Relaxed structures: P4/mmm PdHg(101) on Pnma P2O5(100)

7 cells of PdHg(101) on 3 of P2O5(100), with [10-1] along [010]; the film is strained by +0.7% and +0.4% in the plane and −0.3% along its normal. The learned potential PET-MAD placed the film on the substrate, for up to three pairs of terminations. DFT then relaxed up to 6 Å on each side of the interface, with the rest of the substrate held and the rest of the film rigid, and the same atoms of each slab alone.

The interface (35 Hg, 120 O, 48 P and 35 Pd atoms), relaxed in r2SCAN+rVV10:
238
Lattice="4.8876 0 0 0 21.2842 0 0 0 44.8" pbc="T T F"
O 3.651 6.561 7.066
O 3.651 13.656 7.066
O 3.651 20.75 7.066
P 3.666 5.934 8.36
P 3.666 13.029 8.36
P 3.666 20.123 8.36
O 0.006 4.971 8.642
O 0.006 12.065 8.642
O 0.006 19.16 8.642
O 2.451 4.96 8.658
O 2.451 12.054 8.658
O 2.451 19.149 8.658
O 3.665 2.228 8.766
O 3.665 9.323 8.766
O 3.665 16.417 8.766
P 1.223 4.912 9.649
O 3.667 6.874 9.644
P 1.223 12.006 9.649
O 3.667 13.969 9.644
P 1.223 19.101 9.649
O 3.667 21.063 9.644
P 3.665 1.339 9.902
P 3.665 8.434 9.902
P 3.665 15.528 9.902
O 1.217 3.374 10
O 1.217 10.468 10
O 1.217 17.563 10
O 1.219 5.878 10.723
O 1.219 12.973 10.723
O 1.219 20.067 10.723
O 0.008 1.429 10.893
O 2.433 1.428 10.891
O 0.008 8.523 10.893
O 2.433 8.523 10.891
O 0.008 15.618 10.893
O 2.433 15.617 10.891
P 1.22 2.371 11.21
P 1.22 9.466 11.21
P 1.22 16.561 11.21
O 3.665 4.155 11.561
O 3.665 11.25 11.561
O 3.665 18.345 11.561
O 1.221 2.894 12.567
O 1.221 9.989 12.567
O 1.221 17.084 12.567
P 3.666 4.648 12.929
P 3.666 11.743 12.929
P 3.666 18.838 12.929
O 2.451 5.58 13.277
O 4.88 5.58 13.277
O 2.451 12.675 13.277
O 4.88 12.675 13.277
O 2.451 19.769 13.277
O 4.88 19.769 13.277
O 3.666 1.127 13.36
O 3.666 8.222 13.36
O 3.666 15.317 13.36
O 3.666 3.616 14.108
O 3.666 10.711 14.108
O 3.666 17.805 14.108
P 1.222 5.626 14.257
P 1.222 12.721 14.257
P 1.222 19.816 14.257
P 3.666 2.079 14.441
P 3.666 9.174 14.441
P 3.666 16.268 14.441
O 1.222 0.069 14.59
O 1.222 7.163 14.59
O 1.222 14.258 14.59
O 1.222 4.675 15.338
O 1.222 11.77 15.338
O 1.222 18.864 15.338
O 0.007 2.033 15.421
O 2.437 2.033 15.421
O 0.007 9.127 15.421
O 2.437 9.127 15.421
O 0.007 16.222 15.421
O 2.437 16.222 15.421
P 1.222 1.107 15.762
P 1.222 8.202 15.762
P 1.222 15.296 15.762
O 3.666 6.475 16.09
O 3.666 13.57 16.09
O 3.666 20.665 16.09
O 1.222 0.62 17.131
O 1.222 7.714 17.131
O 1.222 14.809 17.131
P 3.666 5.988 17.46
P 3.666 13.082 17.46
P 3.666 20.177 17.46
O 2.451 5.062 17.8
O 4.88 5.062 17.8
O 2.451 12.157 17.8
O 4.88 12.157 17.8
O 2.451 19.252 17.8
O 4.88 19.252 17.8
O 3.666 2.42 17.883
O 3.666 9.515 17.883
O 3.666 16.609 17.883
O 3.666 7.026 18.631
O 3.666 14.121 18.631
O 3.666 21.216 18.631
P 1.222 5.016 18.78
P 1.222 12.111 18.78
P 1.222 19.205 18.78
P 3.666 1.468 18.964
P 3.666 8.563 18.964
P 3.666 15.658 18.964
O 1.222 3.479 19.113
O 1.222 10.574 19.113
O 1.222 17.668 19.113
O 0.007 1.515 19.945
O 2.437 1.515 19.945
O 1.222 5.967 19.862
O 0.007 8.61 19.945
O 2.437 8.61 19.945
O 1.222 13.062 19.862
O 0.007 15.704 19.945
O 2.437 15.704 19.945
O 1.222 20.157 19.862
P 1.222 2.446 20.295
P 1.222 9.541 20.293
P 1.222 16.635 20.293
O 3.667 4.163 20.64
O 3.66 11.267 20.619
O 3.656 18.351 20.617
O 1.222 2.942 21.663
O 1.22 10.036 21.662
O 1.218 17.132 21.662
P 3.662 4.695 21.995
P 3.655 11.801 21.973
P 3.653 18.89 21.969
O 2.45 5.643 22.301
O 4.872 5.644 22.306
O 4.865 12.749 22.283
O 2.446 12.751 22.279
O 2.444 19.84 22.276
O 4.865 19.838 22.275
O 3.655 1.212 22.486
O 3.663 8.308 22.476
O 3.653 15.408 22.477
O 3.663 3.708 23.22
O 3.644 10.813 23.195
O 3.648 17.907 23.196
P 1.219 5.745 23.289
P 1.213 12.849 23.264
P 1.21 19.938 23.259
O 1.209 0.222 23.486
O 1.224 7.315 23.509
P 3.666 9.277 23.548
O 1.213 14.419 23.486
P 3.651 2.17 23.568
P 3.653 16.372 23.552
O 1.219 4.871 24.437
O 1.217 11.972 24.41
O 1.211 19.056 24.4
O 0.02 9.239 24.521
O 4.882 16.319 24.541
O 2.421 2.106 24.558
O 4.868 2.097 24.572
O 2.46 9.197 24.566
O 2.437 16.302 24.557
P 1.206 1.12 24.802
P 1.218 8.244 24.802
P 1.207 15.333 24.79
O 1.211 0.389 26.043
O 1.188 14.62 26.044
O 1.178 7.556 26.07
Hg 3.529 4.233 28.172
Hg 3.522 10.31 28.192
Hg 3.522 16.412 28.245
Hg 3.523 19.434 28.205
Hg 3.55 1.214 28.29
Hg 3.557 7.259 28.3
Hg 3.534 13.332 28.26
Pd 1.065 2.744 28.497
Pd 1.063 5.71 28.504
Pd 1.053 8.827 28.504
Pd 1.056 11.811 28.486
Pd 1.03 14.889 28.51
Pd 1.052 17.92 28.481
Pd 1.043 20.938 28.503
Hg 1.62 1.192 30.724
Pd 4.048 2.719 30.715
Hg 1.639 4.231 30.733
Pd 4.045 5.743 30.709
Hg 1.62 7.272 30.723
Pd 4.038 8.8 30.708
Hg 1.629 10.317 30.727
Pd 4.041 11.83 30.709
Hg 1.616 13.352 30.721
Pd 4.028 14.876 30.702
Hg 1.617 16.399 30.725
Pd 4.039 17.919 30.71
Hg 1.623 19.433 30.721
Pd 4.034 20.949 30.702
Hg 4.54 1.192 33.039
Pd 2.096 2.712 33.039
Hg 4.54 4.233 33.039
Pd 2.096 5.753 33.039
Hg 4.54 7.273 33.039
Pd 2.096 8.793 33.039
Hg 4.54 10.314 33.039
Pd 2.096 11.834 33.039
Hg 4.54 13.354 33.039
Pd 2.096 14.875 33.039
Hg 4.54 16.395 33.039
Pd 2.096 17.915 33.039
Hg 4.54 19.436 33.039
Pd 2.096 20.956 33.039
Hg 2.576 1.191 35.359
Pd 0.163 2.713 35.376
Hg 2.576 4.232 35.359
Pd 0.163 5.754 35.376
Hg 2.576 7.273 35.359
Pd 0.163 8.794 35.376
Hg 2.576 10.313 35.359
Pd 0.163 11.835 35.376
Hg 2.576 13.354 35.359
Pd 0.163 14.876 35.376
Hg 2.576 16.394 35.359
Pd 0.163 17.916 35.376
Hg 2.576 19.435 35.359
Pd 0.163 20.957 35.376
Pd 3.067 2.71 37.61
Pd 3.067 5.751 37.61
Pd 3.067 8.791 37.61
Pd 3.067 11.832 37.61
Pd 3.067 14.872 37.61
Pd 3.067 17.913 37.61
Pd 3.067 20.954 37.61
Hg 0.591 1.188 37.877
Hg 0.591 4.229 37.877
Hg 0.591 7.269 37.877
Hg 0.591 10.31 37.877
Hg 0.591 13.351 37.877
Hg 0.591 16.391 37.877
Hg 0.591 19.432 37.877

The strained slab of P4/mmm PdHg(101) alone (35 Hg and 35 Pd atoms), relaxed in r2SCAN+rVV10:
70
Lattice="4.8876 0 0 0 21.2842 0 0 0 23.04" pbc="T T F"
Hg 3.473 1.199 6.701
Hg 3.474 4.239 6.702
Hg 3.474 7.28 6.701
Hg 3.474 10.321 6.701
Hg 3.473 13.361 6.701
Hg 3.473 16.402 6.701
Hg 3.473 19.442 6.701
Pd 1.002 2.719 6.974
Pd 1.003 5.759 6.974
Pd 1.003 8.8 6.974
Pd 1.002 11.841 6.974
Pd 1.002 14.882 6.974
Pd 1.002 17.922 6.974
Pd 1.002 20.963 6.974
Hg 1.518 1.199 9.207
Pd 3.933 2.719 9.178
Hg 1.518 4.239 9.207
Pd 3.933 5.76 9.178
Hg 1.517 7.28 9.207
Pd 3.933 8.8 9.178
Hg 1.518 10.321 9.207
Pd 3.933 11.841 9.178
Hg 1.518 13.361 9.207
Pd 3.933 14.882 9.178
Hg 1.518 16.402 9.207
Pd 3.933 17.922 9.178
Hg 1.518 19.442 9.207
Pd 3.933 20.963 9.178
Hg 4.406 1.199 11.518
Pd 1.962 2.719 11.518
Hg 4.406 4.239 11.518
Pd 1.962 5.76 11.518
Hg 4.406 7.28 11.518
Pd 1.962 8.8 11.518
Hg 4.406 10.321 11.518
Pd 1.962 11.841 11.518
Hg 4.406 13.361 11.518
Pd 1.962 14.882 11.518
Hg 4.406 16.402 11.518
Pd 1.962 17.922 11.518
Hg 4.406 19.442 11.518
Pd 1.962 20.963 11.518
Hg 2.443 1.198 13.838
Hg 2.443 4.239 13.838
Hg 2.443 7.279 13.838
Hg 2.443 10.32 13.838
Hg 2.443 13.361 13.838
Hg 2.443 16.401 13.838
Hg 2.443 19.442 13.838
Pd 0.03 2.72 13.855
Pd 0.03 5.761 13.855
Pd 0.03 8.801 13.855
Pd 0.03 11.842 13.855
Pd 0.03 14.882 13.855
Pd 0.03 17.923 13.855
Pd 0.03 20.964 13.855
Pd 2.934 2.717 16.089
Pd 2.934 5.758 16.089
Pd 2.934 8.798 16.089
Pd 2.934 11.839 16.089
Pd 2.934 14.879 16.089
Pd 2.934 17.92 16.089
Pd 2.934 20.96 16.089
Hg 0.457 1.195 16.356
Hg 0.457 4.236 16.356
Hg 0.457 7.276 16.356
Hg 0.457 10.317 16.356
Hg 0.457 13.357 16.356
Hg 0.457 16.398 16.356
Hg 0.457 19.439 16.356
